Relaxed structures from a DFT study of these cases:
- the reaction RuO4 → RuO3* + O* at a full inhibitor layer of N,N-dimethylaniline (bound by PhNMe2 → C8H10N* + ½ H2; 2.2 per nm²) on bare TiN(100)
- the reaction RuO4 → RuO3* + O* at a full inhibitor layer of N,N-dimethylaniline (bound by PhNMe2 → C8H10N* + ½ H2; 2.2 per nm²), less one molecule per cell, on bare TiN(100)

They can include metastable forms and reference structures, such as a clean host or a free molecule. Learned potentials proposed many of the starting structures, and made any amorphous part.

A slab (C32H40N84O4RuTi80), relaxed in r2SCAN+rVV10 with the first 80 atoms held:
241
Lattice="13.3585 0 0 0 13.3585 0 0 0 25" pbc="T T F"
N 0 0 6
N 6.679 0 6
Ti 4.676 0.668 6
Ti 11.355 0.668 6
N 2.672 1.336 6
N 9.351 1.336 6
Ti 0.668 2.004 6
Ti 7.347 2.004 6
N 5.343 2.672 6
N 12.023 2.672 6
Ti 3.34 3.34 6
Ti 10.019 3.34 6
N 1.336 4.008 6
N 8.015 4.008 6
Ti 6.011 4.676 6
Ti 12.691 4.676 6
N 4.008 5.343 6
N 10.687 5.343 6
Ti 2.004 6.011 6
Ti 8.683 6.011 6
N 0 6.679 6
N 6.679 6.679 6
Ti 4.676 7.347 6
Ti 11.355 7.347 6
N 2.672 8.015 6
N 9.351 8.015 6
Ti 0.668 8.683 6
Ti 7.347 8.683 6
N 5.343 9.351 6
N 12.023 9.351 6
Ti 3.34 10.019 6
Ti 10.019 10.019 6
N 1.336 10.687 6
N 8.015 10.687 6
Ti 6.011 11.355 6
Ti 12.691 11.355 6
N 4.008 12.023 6
N 10.687 12.023 6
Ti 2.004 12.691 6
Ti 8.683 12.691 6
Ti 0 0 8.112
Ti 6.679 0 8.112
N 4.676 0.668 8.112
N 11.355 0.668 8.112
Ti 2.672 1.336 8.112
Ti 9.351 1.336 8.112
N 0.668 2.004 8.112
N 7.347 2.004 8.112
Ti 5.343 2.672 8.112
Ti 12.023 2.672 8.112
N 3.34 3.34 8.112
N 10.019 3.34 8.112
Ti 1.336 4.008 8.112
Ti 8.015 4.008 8.112
N 6.011 4.676 8.112
N 12.691 4.676 8.112
Ti 4.008 5.343 8.112
Ti 10.687 5.343 8.112
N 2.004 6.011 8.112
N 8.683 6.011 8.112
Ti 0 6.679 8.112
Ti 6.679 6.679 8.112
N 4.676 7.347 8.112
N 11.355 7.347 8.112
Ti 2.672 8.015 8.112
Ti 9.351 8.015 8.112
N 0.668 8.683 8.112
N 7.347 8.683 8.112
Ti 5.343 9.351 8.112
Ti 12.023 9.351 8.112
N 3.34 10.019 8.112
N 10.019 10.019 8.112
Ti 1.336 10.687 8.112
Ti 8.015 10.687 8.112
N 6.011 11.355 8.112
N 12.691 11.355 8.112
Ti 4.008 12.023 8.112
Ti 10.687 12.023 8.112
N 2.004 12.691 8.112
N 8.683 12.691 8.112
N 6.679 0.003 10.231
N 13.355 -0.001 10.245
Ti 4.702 0.654 10.217
Ti 11.383 0.661 10.223
N 2.679 1.341 10.225
N 9.361 1.337 10.24
Ti 0.665 2 10.234
Ti 7.351 1.993 10.222
N 5.344 2.672 10.226
N 12.025 2.682 10.248
Ti 3.337 3.386 10.217
Ti 10.018 3.379 10.238
Ti 6.016 4.676 10.232
Ti 12.688 4.708 10.247
N 4.005 5.348 10.246
Ti 1.993 6.002 10.238
Ti 8.722 6.01 10.233
N 6.689 6.681 10.24
Ti 4.664 7.312 10.215
N 2.664 8.018 10.243
Ti 0.63 8.679 10.23
Ti 7.378 8.698 10.224
N 5.345 9.348 10.237
N 12.017 9.346 10.241
Ti 3.322 10.031 10.234
Ti 10.028 9.992 10.233
N 1.337 10.68 10.25
Ti 12.711 11.347 10.226
Ti 6.035 11.371 10.218
N 4.003 12.024 10.232
N 10.681 12.021 10.245
Ti 1.963 12.694 10.218
Ti 8.643 12.679 10.236
N 1.328 4.004 10.26
N 8.016 4.012 10.254
N 10.695 5.346 10.268
N 13.352 6.683 10.269
Ti 11.347 7.336 10.279
N 9.358 8.011 10.267
N 8.022 10.685 10.259
Ti 2.678 1.332 12.205
Ti 9.333 1.33 12.226
Ti 12.027 2.648 12.234
Ti 5.356 2.675 12.206
Ti 6.656 6.667 12.22
Ti 2.693 8.023 12.232
Ti 5.342 9.349 12.213
Ti 4.013 12.022 12.224
Ti 10.691 12.051 12.23
N 4.663 0.676 12.333
N 11.35 0.675 12.346
N 7.341 2.006 12.343
N 3.366 3.331 12.291
N 10.025 3.312 12.331
Ti 1.378 3.985 12.349
Ti 8.04 4.013 12.346
N 1.991 6.02 12.318
N 8.67 5.997 12.327
N 4.682 7.354 12.343
N 0.7 8.71 12.288
N 9.997 10.059 12.281
N 5.994 11.333 12.319
N 12.684 11.351 12.298
N 2.018 12.705 12.315
N 0.681 1.994 12.369
N 6.009 4.681 12.358
N 12.692 4.657 12.377
N 11.347 7.323 12.353
N 7.332 8.678 12.355
N 3.349 10.018 12.37
Ti 1.354 10.716 12.351
Ti 7.994 10.738 12.378
N 8.693 12.703 12.363
Ti 6.661 13.339 12.422
Ti 4.007 5.335 12.458
Ti 0.025 13.354 12.466
Ti 10.697 5.307 12.575
Ti 0.049 6.679 12.587
Ti 9.288 8.016 12.553
Ti 12.026 9.414 12.592
O 13.17 6.901 14.329
O 9.535 7.939 14.314
O 11.93 9.363 14.322
H 2.569 1.718 14.564
H 8.042 1.847 14.646
H 6.177 3.432 14.646
C 3.536 5.539 14.622
C 13.193 12.919 14.616
C 6.515 13.105 14.58
H 5.203 1.435 14.714
H 9.724 2.499 14.713
H 3.843 2.989 14.68
N 1.867 3.715 14.705
N 8.2 3.969 14.693
N 1.436 11.006 14.702
H 3.542 11.252 14.675
H 2.593 12.779 14.725
C 10.425 5.121 14.787
Ru 11.362 7.491 14.794
H 2.446 9.175 14.768
H 9.814 10.147 14.814
N 7.858 10.978 14.773
H 11.799 1.189 14.858
H 0.467 2.204 14.927
H 4.996 7.101 14.885
H 7.703 8.871 14.894
H 9.731 11.932 14.936
C 2.864 2.675 15.02
H 13.132 3.827 14.979
H 6.144 9.761 14.95
C 8.698 2.608 15.068
H 6.464 5.101 15.14
H 0.693 9.055 15.096
C 2.657 11.756 15.086
C 6.828 4.08 15.228
C 9.271 10.986 15.237
C 12.209 0.287 15.311
C 5.764 0.703 15.287
C 0.612 3.217 15.292
C 2.412 4.967 15.26
C 4.12 6.614 15.31
C 1.591 9.644 15.262
C 7.19 9.749 15.276
C 0.293 11.758 15.27
C 9.149 4.874 15.382
H 12.476 5.345 15.444
C 7.147 12.139 15.368
C 11.447 5.334 15.758
H 2.893 2.503 16.104
H 8.699 2.502 16.159
H 2.762 11.774 16.177
H 6.764 3.746 16.267
H 1.83 9.675 16.33
H 9.341 10.921 16.326
H 0.648 3.172 16.386
C 1.861 5.505 16.418
O 11.447 8.002 16.438
H 7.2 9.706 16.369
C 3.619 7.132 16.504
C 13.099 11.325 16.474
C 11.689 13.265 16.544
C 5.688 0.768 16.67
C 8.885 5.178 16.706
C 7.108 12.204 16.767
H 0.962 5.091 16.853
H 0.029 10.384 16.917
H 10.931 0.512 17.03
C 2.458 6.598 17.038
H 4.118 7.965 16.99
H 7.888 5.083 17.112
C 11.211 5.439 17.141
C 12.12 12.077 17.112
H 5.096 1.537 17.157
H 7.635 11.471 17.366
C 6.393 13.195 17.421
C 9.922 5.492 17.594
H 12.046 5.58 17.817
H 2.013 7.015 17.934
H 11.696 11.718 18.043
H 6.376 13.224 18.504
H 9.696 5.697 18.634

A slab (C32H40N84O4RuTi80, net moment 1.8 μB), relaxed in r2SCAN+rVV10 with the first 80 atoms held:
241
Lattice="13.3585 0 0 0 13.3585 0 0 0 25" pbc="T T F"
N 0 0 6
N 6.679 0 6
Ti 4.676 0.668 6
Ti 11.355 0.668 6
N 2.672 1.336 6
N 9.351 1.336 6
Ti 0.668 2.004 6
Ti 7.347 2.004 6
N 5.343 2.672 6
N 12.023 2.672 6
Ti 3.34 3.34 6
Ti 10.019 3.34 6
N 1.336 4.008 6
N 8.015 4.008 6
Ti 6.011 4.676 6
Ti 12.691 4.676 6
N 4.008 5.343 6
N 10.687 5.343 6
Ti 2.004 6.011 6
Ti 8.683 6.011 6
N 0 6.679 6
N 6.679 6.679 6
Ti 4.676 7.347 6
Ti 11.355 7.347 6
N 2.672 8.015 6
N 9.351 8.015 6
Ti 0.668 8.683 6
Ti 7.347 8.683 6
N 5.343 9.351 6
N 12.023 9.351 6
Ti 3.34 10.019 6
Ti 10.019 10.019 6
N 1.336 10.687 6
N 8.015 10.687 6
Ti 6.011 11.355 6
Ti 12.691 11.355 6
N 4.008 12.023 6
N 10.687 12.023 6
Ti 2.004 12.691 6
Ti 8.683 12.691 6
Ti 0 0 8.112
Ti 6.679 0 8.112
N 4.676 0.668 8.112
N 11.355 0.668 8.112
Ti 2.672 1.336 8.112
Ti 9.351 1.336 8.112
N 0.668 2.004 8.112
N 7.347 2.004 8.112
Ti 5.343 2.672 8.112
Ti 12.023 2.672 8.112
N 3.34 3.34 8.112
N 10.019 3.34 8.112
Ti 1.336 4.008 8.112
Ti 8.015 4.008 8.112
N 6.011 4.676 8.112
N 12.691 4.676 8.112
Ti 4.008 5.343 8.112
Ti 10.687 5.343 8.112
N 2.004 6.011 8.112
N 8.683 6.011 8.112
Ti 0 6.679 8.112
Ti 6.679 6.679 8.112
N 4.676 7.347 8.112
N 11.355 7.347 8.112
Ti 2.672 8.015 8.112
Ti 9.351 8.015 8.112
N 0.668 8.683 8.112
N 7.347 8.683 8.112
Ti 5.343 9.351 8.112
Ti 12.023 9.351 8.112
N 3.34 10.019 8.112
N 10.019 10.019 8.112
Ti 1.336 10.687 8.112
Ti 8.015 10.687 8.112
N 6.011 11.355 8.112
N 12.691 11.355 8.112
Ti 4.008 12.023 8.112
Ti 10.687 12.023 8.112
N 2.004 12.691 8.112
N 8.683 12.691 8.112
N 6.679 0.004 10.23
Ti 4.701 0.654 10.216
Ti 11.383 0.661 10.222
N 2.679 1.341 10.224
N 9.361 1.336 10.238
Ti 0.665 1.998 10.236
Ti 7.352 1.994 10.222
N 5.344 2.673 10.225
N 12.026 2.683 10.249
Ti 3.337 3.388 10.215
Ti 10.016 3.375 10.237
Ti 6.017 4.675 10.231
N 4.004 5.348 10.246
Ti 1.99 6.003 10.241
Ti 8.721 6.018 10.236
N 6.688 6.682 10.238
Ti 4.663 7.312 10.214
N 2.664 8.019 10.243
Ti 0.63 8.672 10.231
Ti 7.381 8.697 10.222
N 5.346 9.348 10.239
N 12.016 9.345 10.245
Ti 3.321 10.031 10.233
Ti 10.023 9.986 10.238
N 1.336 10.68 10.249
Ti 12.711 11.348 10.225
Ti 6.035 11.371 10.217
N 4.003 12.024 10.232
N 10.68 12.02 10.248
Ti 1.963 12.694 10.218
Ti 8.644 12.68 10.237
N 13.355 13.357 10.246
N 1.329 4.004 10.263
N 8.017 4.013 10.257
Ti 12.696 4.713 10.252
N 10.697 5.346 10.268
N 13.352 6.682 10.258
Ti 11.348 7.335 10.278
N 9.359 8.011 10.257
N 8.022 10.686 10.26
Ti 2.678 1.331 12.204
Ti 9.333 1.335 12.226
Ti 12.032 2.644 12.238
Ti 5.357 2.675 12.205
Ti 6.654 6.666 12.218
Ti 2.695 8.024 12.232
Ti 5.339 9.351 12.213
Ti 4.013 12.022 12.223
Ti 10.688 12.054 12.232
N 4.663 0.677 12.331
N 11.351 0.674 12.345
N 7.341 2.007 12.341
N 3.367 3.332 12.283
N 10.027 3.314 12.335
N 1.997 6.018 12.316
N 8.664 5.999 12.324
N 4.682 7.353 12.344
N 0.702 8.71 12.287
N 7.325 8.681 12.347
N 9.993 10.057 12.287
N 5.993 11.336 12.32
N 12.683 11.351 12.298
N 2.018 12.705 12.315
N 0.682 1.993 12.373
Ti 1.375 3.981 12.353
Ti 8.036 4.018 12.352
N 6.008 4.68 12.358
N 12.702 4.656 12.385
N 11.35 7.317 12.376
N 3.349 10.019 12.371
Ti 1.356 10.716 12.351
Ti 7.99 10.74 12.38
N 8.692 12.702 12.363
Ti 6.662 13.342 12.42
Ti 4.007 5.336 12.463
Ti 10.692 5.287 12.508
Ti 0.024 13.351 12.467
Ti 9.273 8.015 12.625
Ti 12.024 9.418 12.574
Ti 0.062 6.687 12.655
O 11.916 9.295 14.296
O 13.284 6.917 14.376
O 9.418 7.947 14.355
H 2.678 1.69 14.539
H 7.99 1.901 14.629
H 3.91 3.002 14.639
C 3.54 5.527 14.628
C 13.183 12.909 14.616
C 6.529 13.133 14.577
H 5.277 1.508 14.707
H 9.691 2.486 14.742
H 6.163 3.637 14.664
N 1.914 3.664 14.727
N 8.23 4.016 14.708
C 10.478 5.153 14.733
Ru 11.344 7.42 14.749
N 1.427 10.998 14.699
H 3.531 11.267 14.679
H 2.566 12.783 14.733
H 2.457 9.179 14.771
H 9.76 10.094 14.836
N 7.83 10.982 14.776
H 11.798 1.184 14.868
H 4.961 7.128 14.873
H 7.606 8.881 14.899
H 6.072 9.826 14.924
H 0.566 2.108 14.963
C 2.951 2.652 14.999
H 9.726 11.882 14.962
C 8.662 2.631 15.077
H 13.187 3.704 15.11
H 0.705 9.034 15.081
C 2.64 11.76 15.091
H 6.592 5.264 15.187
C 12.196 0.272 15.311
C 5.813 0.758 15.281
C 6.871 4.214 15.253
C 2.443 4.922 15.283
H 12.572 5.289 15.266
C 4.106 6.615 15.311
C 1.593 9.637 15.258
C 7.113 9.776 15.267
C 9.238 10.948 15.255
C 0.275 11.739 15.262
C 0.702 3.112 15.355
C 9.236 4.869 15.388
C 7.148 12.161 15.368
C 11.566 5.28 15.647
H 3.015 2.466 16.078
H 8.637 2.509 16.165
H 2.742 11.773 16.182
H 6.787 3.873 16.288
H 1.821 9.669 16.328
H 9.295 10.875 16.344
H 0.796 3.034 16.444
O 11.272 7.904 16.425
H 7.099 9.738 16.36
C 1.906 5.432 16.458
C 3.614 7.111 16.518
C 13.066 11.292 16.454
C 11.662 13.235 16.533
C 5.748 0.837 16.664
C 9.066 5.065 16.744
C 7.118 12.236 16.766
H 1.03 4.986 16.908
H 13.352 10.346 16.89
H 10.902 0.479 17.019
H 4.097 7.956 16.998
H 5.183 1.627 17.149
C 11.418 5.29 17.05
C 2.483 6.538 17.074
C 12.081 12.037 17.089
H 8.102 4.919 17.21
H 7.628 11.494 17.368
C 6.431 13.248 17.417
C 10.162 5.311 17.586
H 12.295 5.379 17.68
H 2.046 6.934 17.983
H 11.646 11.668 18.01
H 6.42 13.284 18.5
H 10.003 5.434 18.65

A slab (C32H40N84Ti80), relaxed in r2SCAN+rVV10 with the first 80 atoms held:
236
Lattice="13.3585 0 0 0 13.3585 0 0 0 25" pbc="T T F"
N 0 0 6
N 6.679 0 6
Ti 4.676 0.668 6
Ti 11.355 0.668 6
N 2.672 1.336 6
N 9.351 1.336 6
Ti 0.668 2.004 6
Ti 7.347 2.004 6
N 5.343 2.672 6
N 12.023 2.672 6
Ti 3.34 3.34 6
Ti 10.019 3.34 6
N 1.336 4.008 6
N 8.015 4.008 6
Ti 6.011 4.676 6
Ti 12.691 4.676 6
N 4.008 5.343 6
N 10.687 5.343 6
Ti 2.004 6.011 6
Ti 8.683 6.011 6
N 0 6.679 6
N 6.679 6.679 6
Ti 4.676 7.347 6
Ti 11.355 7.347 6
N 2.672 8.015 6
N 9.351 8.015 6
Ti 0.668 8.683 6
Ti 7.347 8.683 6
N 5.343 9.351 6
N 12.023 9.351 6
Ti 3.34 10.019 6
Ti 10.019 10.019 6
N 1.336 10.687 6
N 8.015 10.687 6
Ti 6.011 11.355 6
Ti 12.691 11.355 6
N 4.008 12.023 6
N 10.687 12.023 6
Ti 2.004 12.691 6
Ti 8.683 12.691 6
Ti 0 0 8.112
Ti 6.679 0 8.112
N 4.676 0.668 8.112
N 11.355 0.668 8.112
Ti 2.672 1.336 8.112
Ti 9.351 1.336 8.112
N 0.668 2.004 8.112
N 7.347 2.004 8.112
Ti 5.343 2.672 8.112
Ti 12.023 2.672 8.112
N 3.34 3.34 8.112
N 10.019 3.34 8.112
Ti 1.336 4.008 8.112
Ti 8.015 4.008 8.112
N 6.011 4.676 8.112
N 12.691 4.676 8.112
Ti 4.008 5.343 8.112
Ti 10.687 5.343 8.112
N 2.004 6.011 8.112
N 8.683 6.011 8.112
Ti 0 6.679 8.112
Ti 6.679 6.679 8.112
N 4.676 7.347 8.112
N 11.355 7.347 8.112
Ti 2.672 8.015 8.112
Ti 9.351 8.015 8.112
N 0.668 8.683 8.112
N 7.347 8.683 8.112
Ti 5.343 9.351 8.112
Ti 12.023 9.351 8.112
N 3.34 10.019 8.112
N 10.019 10.019 8.112
Ti 1.336 10.687 8.112
Ti 8.015 10.687 8.112
N 6.011 11.355 8.112
N 12.691 11.355 8.112
Ti 4.008 12.023 8.112
Ti 10.687 12.023 8.112
N 2.004 12.691 8.112
N 8.683 12.691 8.112
N 0.001 0.006 10.247
N 6.68 0.006 10.247
Ti 4.701 0.658 10.229
Ti 11.38 0.658 10.229
N 2.68 1.338 10.241
N 9.359 1.338 10.241
Ti 0.669 1.996 10.238
Ti 7.349 1.996 10.238
N 5.343 2.671 10.243
N 12.023 2.671 10.243
Ti 3.338 3.377 10.229
Ti 10.017 3.377 10.229
Ti 6.006 4.675 10.239
Ti 12.685 4.675 10.239
N 4.011 5.342 10.246
N 10.69 5.342 10.246
Ti 2.019 5.989 10.228
Ti 8.698 5.989 10.228
N 0.002 6.681 10.243
N 6.681 6.681 10.243
Ti 4.656 7.315 10.216
Ti 11.335 7.315 10.216
N 2.668 8.014 10.24
N 9.348 8.014 10.24
Ti 0.674 8.699 10.231
Ti 7.353 8.7 10.231
N 5.339 9.351 10.244
N 12.018 9.351 10.244
Ti 3.327 10.03 10.233
Ti 10.006 10.03 10.233
N 1.339 10.686 10.25
N 8.018 10.686 10.249
Ti 6.042 11.375 10.226
Ti 12.721 11.375 10.226
N 4.007 12.026 10.24
N 10.686 12.026 10.24
Ti 1.967 12.685 10.231
Ti 8.646 12.685 10.231
N 1.331 4.002 10.254
N 8.01 4.002 10.254
Ti 2.666 1.341 12.223
Ti 9.346 1.341 12.223
Ti 5.358 2.671 12.232
Ti 12.038 2.671 12.232
Ti 6.666 6.68 12.225
Ti 13.345 6.679 12.225
Ti 2.669 8.012 12.233
Ti 9.348 8.012 12.233
Ti 5.343 9.348 12.221
Ti 12.022 9.348 12.221
Ti 4.016 12.025 12.231
Ti 10.695 12.025 12.231
N 3.354 3.329 12.333
N 10.033 3.329 12.333
Ti 1.36 4.023 12.347
Ti 8.039 4.022 12.347
N 1.981 6.024 12.319
N 8.66 6.024 12.318
N 4.677 7.357 12.337
N 11.356 7.357 12.337
Ti 1.333 10.702 12.35
Ti 8.012 10.701 12.35
N 6 11.332 12.324
N 12.679 11.332 12.324
N 2.02 12.701 12.331
N 8.699 12.701 12.331
N 4.669 0.673 12.352
N 11.348 0.673 12.352
N 0.673 2.002 12.382
N 7.353 2.002 12.382
N 6.012 4.681 12.379
N 12.692 4.681 12.379
Ti 3.997 5.326 12.448
Ti 10.676 5.326 12.448
N 0.658 8.676 12.379
N 7.337 8.676 12.379
N 3.348 10.015 12.376
N 10.027 10.014 12.376
Ti 0.017 13.339 12.452
Ti 6.697 13.339 12.452
C 3.578 5.562 14.62
C 10.257 5.562 14.62
C 6.521 12.928 14.625
C 13.2 12.928 14.625
H 1.881 1.897 14.738
H 8.563 1.897 14.737
N 1.644 3.998 14.731
N 8.323 3.998 14.731
N 1.389 10.971 14.73
N 8.068 10.971 14.73
H 3.506 11.139 14.729
H 10.185 11.137 14.729
H 3.413 2.849 14.762
H 10.094 2.851 14.763
H 6.508 2.986 14.811
H 13.186 2.988 14.809
H 2.302 9.086 14.787
H 8.98 9.086 14.786
H 2.61 12.697 14.752
H 9.291 12.695 14.752
H 5.194 1.245 14.864
H 11.874 1.245 14.864
H 5.248 6.901 14.867
H 11.927 6.903 14.867
C 2.394 2.782 15.134
C 9.075 2.783 15.134
H 6.363 4.733 15.087
H 13.043 4.736 15.088
H 0.558 9.062 15.13
H 7.236 9.062 15.129
C 2.636 11.675 15.124
C 9.315 11.674 15.125
C 5.596 0.352 15.337
C 12.276 0.352 15.337
C 0.287 3.853 15.29
C 6.966 3.852 15.29
C 2.39 5.155 15.266
C 9.069 5.155 15.266
C 4.317 6.542 15.305
C 10.995 6.543 15.304
C 1.486 9.609 15.29
C 8.164 9.608 15.29
C 0.281 11.77 15.301
C 6.96 11.77 15.301
H 2.414 2.702 16.229
H 9.094 2.702 16.228
H 2.722 11.702 16.216
H 9.402 11.701 16.216
H 0.306 3.65 16.367
H 6.987 3.65 16.367
C 1.937 5.769 16.434
C 8.615 5.771 16.433
H 1.732 9.618 16.357
H 8.41 9.617 16.356
C 3.91 7.132 16.5
C 10.588 7.134 16.499
C 6.45 11.406 16.549
C 13.13 11.406 16.549
C 5.113 0.035 16.604
C 11.793 0.036 16.604
H 1 5.483 16.893
H 7.678 5.484 16.892
C 2.693 6.765 17.049
C 9.37 6.767 17.047
H 4.525 7.892 16.974
H 11.202 7.894 16.973
H 0.094 10.5 17.044
H 6.773 10.5 17.044
H 4.399 0.687 17.098
H 11.081 0.688 17.099
C 5.525 12.214 17.202
C 12.205 12.216 17.202
H 2.328 7.23 17.957
H 9.004 7.233 17.955
H 5.143 11.918 18.172
H 11.823 11.919 18.173

A slab (C32H40N84O4RuTi80), relaxed in r2SCAN+rVV10 with the first 80 atoms held:
241
Lattice="13.3585 0 0 0 13.3585 0 0 0 25" pbc="T T F"
N 0 0 6
N 6.679 0 6
Ti 4.676 0.668 6
Ti 11.355 0.668 6
N 2.672 1.336 6
N 9.351 1.336 6
Ti 0.668 2.004 6
Ti 7.347 2.004 6
N 5.343 2.672 6
N 12.023 2.672 6
Ti 3.34 3.34 6
Ti 10.019 3.34 6
N 1.336 4.008 6
N 8.015 4.008 6
Ti 6.011 4.676 6
Ti 12.691 4.676 6
N 4.008 5.343 6
N 10.687 5.343 6
Ti 2.004 6.011 6
Ti 8.683 6.011 6
N 0 6.679 6
N 6.679 6.679 6
Ti 4.676 7.347 6
Ti 11.355 7.347 6
N 2.672 8.015 6
N 9.351 8.015 6
Ti 0.668 8.683 6
Ti 7.347 8.683 6
N 5.343 9.351 6
N 12.023 9.351 6
Ti 3.34 10.019 6
Ti 10.019 10.019 6
N 1.336 10.687 6
N 8.015 10.687 6
Ti 6.011 11.355 6
Ti 12.691 11.355 6
N 4.008 12.023 6
N 10.687 12.023 6
Ti 2.004 12.691 6
Ti 8.683 12.691 6
Ti 0 0 8.112
Ti 6.679 0 8.112
N 4.676 0.668 8.112
N 11.355 0.668 8.112
Ti 2.672 1.336 8.112
Ti 9.351 1.336 8.112
N 0.668 2.004 8.112
N 7.347 2.004 8.112
Ti 5.343 2.672 8.112
Ti 12.023 2.672 8.112
N 3.34 3.34 8.112
N 10.019 3.34 8.112
Ti 1.336 4.008 8.112
Ti 8.015 4.008 8.112
N 6.011 4.676 8.112
N 12.691 4.676 8.112
Ti 4.008 5.343 8.112
Ti 10.687 5.343 8.112
N 2.004 6.011 8.112
N 8.683 6.011 8.112
Ti 0 6.679 8.112
Ti 6.679 6.679 8.112
N 4.676 7.347 8.112
N 11.355 7.347 8.112
Ti 2.672 8.015 8.112
Ti 9.351 8.015 8.112
N 0.668 8.683 8.112
N 7.347 8.683 8.112
Ti 5.343 9.351 8.112
Ti 12.023 9.351 8.112
N 3.34 10.019 8.112
N 10.019 10.019 8.112
Ti 1.336 10.687 8.112
Ti 8.015 10.687 8.112
N 6.011 11.355 8.112
N 12.691 11.355 8.112
Ti 4.008 12.023 8.112
Ti 10.687 12.023 8.112
N 2.004 12.691 8.112
N 8.683 12.691 8.112
N 6.678 0.004 10.232
Ti 4.696 0.657 10.216
Ti 11.385 0.656 10.225
N 2.677 1.342 10.229
N 9.36 1.334 10.24
Ti 0.664 1.998 10.234
Ti 7.349 1.994 10.226
N 5.343 2.674 10.229
N 12.026 2.683 10.249
Ti 3.339 3.386 10.219
Ti 10.016 3.372 10.234
Ti 6.02 4.676 10.227
Ti 12.696 4.721 10.25
N 4.007 5.347 10.24
Ti 1.989 6.005 10.233
Ti 8.723 6.02 10.243
N 6.69 6.683 10.238
N 13.354 6.684 10.228
Ti 4.665 7.312 10.212
N 2.662 8.019 10.245
Ti 0.622 8.67 10.24
Ti 7.381 8.699 10.226
N 5.344 9.348 10.24
Ti 3.315 10.031 10.236
Ti 10.032 9.983 10.247
Ti 12.71 11.339 10.245
Ti 6.032 11.372 10.217
N 3.999 12.024 10.232
Ti 1.959 12.694 10.222
Ti 8.646 12.677 10.239
N 13.354 13.354 10.249
N 1.329 4.005 10.259
N 8.018 4.012 10.252
N 10.697 5.348 10.264
Ti 11.361 7.341 10.305
N 9.362 8.012 10.268
N 12.017 9.345 10.255
N 1.333 10.677 10.256
N 8.024 10.685 10.263
N 10.682 12.016 10.25
Ti 2.671 1.339 12.211
Ti 9.335 1.333 12.225
Ti 12.035 2.647 12.235
Ti 5.355 2.678 12.212
Ti 6.665 6.677 12.218
Ti 2.696 8.016 12.234
Ti 5.334 9.349 12.212
Ti 4.01 12.022 12.223
Ti 10.697 12.041 12.235
N 4.656 0.68 12.32
N 11.349 0.67 12.35
N 3.363 3.334 12.307
N 10.026 3.316 12.329
Ti 1.373 4.004 12.347
Ti 8.025 4.01 12.342
N 2.027 6.005 12.271
N 8.664 6.004 12.321
N 11.356 7.327 12.322
N 4.681 7.355 12.337
N 0.689 8.714 12.309
N 7.324 8.683 12.344
N 10.005 10.05 12.3
N 5.988 11.337 12.319
N 12.678 11.337 12.32
N 2.014 12.705 12.315
N 0.676 1.998 12.37
N 7.343 2.006 12.356
N 6.011 4.681 12.356
N 12.697 4.653 12.373
N 3.346 10.017 12.369
Ti 1.343 10.707 12.363
Ti 7.971 10.743 12.373
N 8.687 12.704 12.359
Ti 6.655 13.356 12.418
Ti 4.007 5.332 12.461
Ti 10.692 5.287 12.503
Ti 0.025 13.351 12.474
Ti 9.327 8.016 12.607
Ti 0.069 6.691 12.746
Ti 12.002 9.356 12.661
O 0.322 6.753 14.375
O 9.46 8.07 14.356
O 11.833 9.262 14.412
H 2.086 1.754 14.602
C 3.605 5.525 14.613
C 13.232 12.926 14.622
C 6.411 13.165 14.569
H 5.068 1.471 14.67
H 9.856 2.723 14.749
H 3.58 2.774 14.685
N 1.77 3.843 14.72
N 8.18 4.012 14.685
C 10.31 5.275 14.675
H 9.808 10.486 14.715
N 1.465 11.001 14.709
H 3.574 11.226 14.663
H 2.642 12.763 14.722
H 8.25 1.897 14.764
H 0.006 2.749 14.786
H 6.286 3.156 14.819
H 5.171 6.996 14.822
H 2.457 9.157 14.77
N 7.774 11.071 14.782
H 11.843 1.198 14.858
H 7.691 8.956 14.869
H 9.518 12.228 14.942
C 2.566 2.641 15.044
H 6.29 4.913 15.01
C 8.836 2.746 15.126
H 0.71 9.044 15.093
H 6.121 9.803 15.053
C 2.698 11.739 15.082
C 6.821 3.998 15.25
H 13.172 4.484 15.153
C 9.002 5.1 15.218
H 12.247 6.027 15.243
C 9.183 11.224 15.215
C 12.263 0.307 15.32
C 5.624 0.745 15.256
C 0.434 3.61 15.298
C 2.501 4.99 15.303
C 4.311 6.527 15.302
C 1.607 9.634 15.266
C 7.187 9.811 15.306
C 0.337 11.77 15.285
C 7.01 12.194 15.371
C 11.214 5.897 15.536
Ru 10.729 8.388 15.783
H 2.587 2.482 16.129
H 8.863 2.708 16.222
H 2.814 11.757 16.171
H 6.843 3.852 16.336
C 8.558 5.862 16.279
H 1.849 9.658 16.334
H 9.3 11.109 16.296
H 0.483 3.349 16.361
H 7.275 9.742 16.394
C 13.162 11.361 16.504
C 5.491 0.794 16.636
C 2.119 5.46 16.558
H 7.524 5.851 16.598
C 3.96 6.993 16.565
C 11.754 13.3 16.563
C 10.851 6.485 16.786
C 6.918 12.237 16.768
H 10.999 0.553 17.048
C 9.472 6.633 17.039
H 4.544 7.774 17.043
H 0.11 10.435 16.968
H 4.873 1.552 17.106
H 1.24 5.071 17.053
C 12.188 12.12 17.143
C 2.84 6.465 17.188
O 10.747 9.249 17.228
H 7.433 11.504 17.377
C 6.171 13.215 17.404
H 11.602 6.684 17.546
H 9.127 7.127 17.938
H 11.771 11.769 18.078
H 2.521 6.828 18.158
H 6.11 13.233 18.486
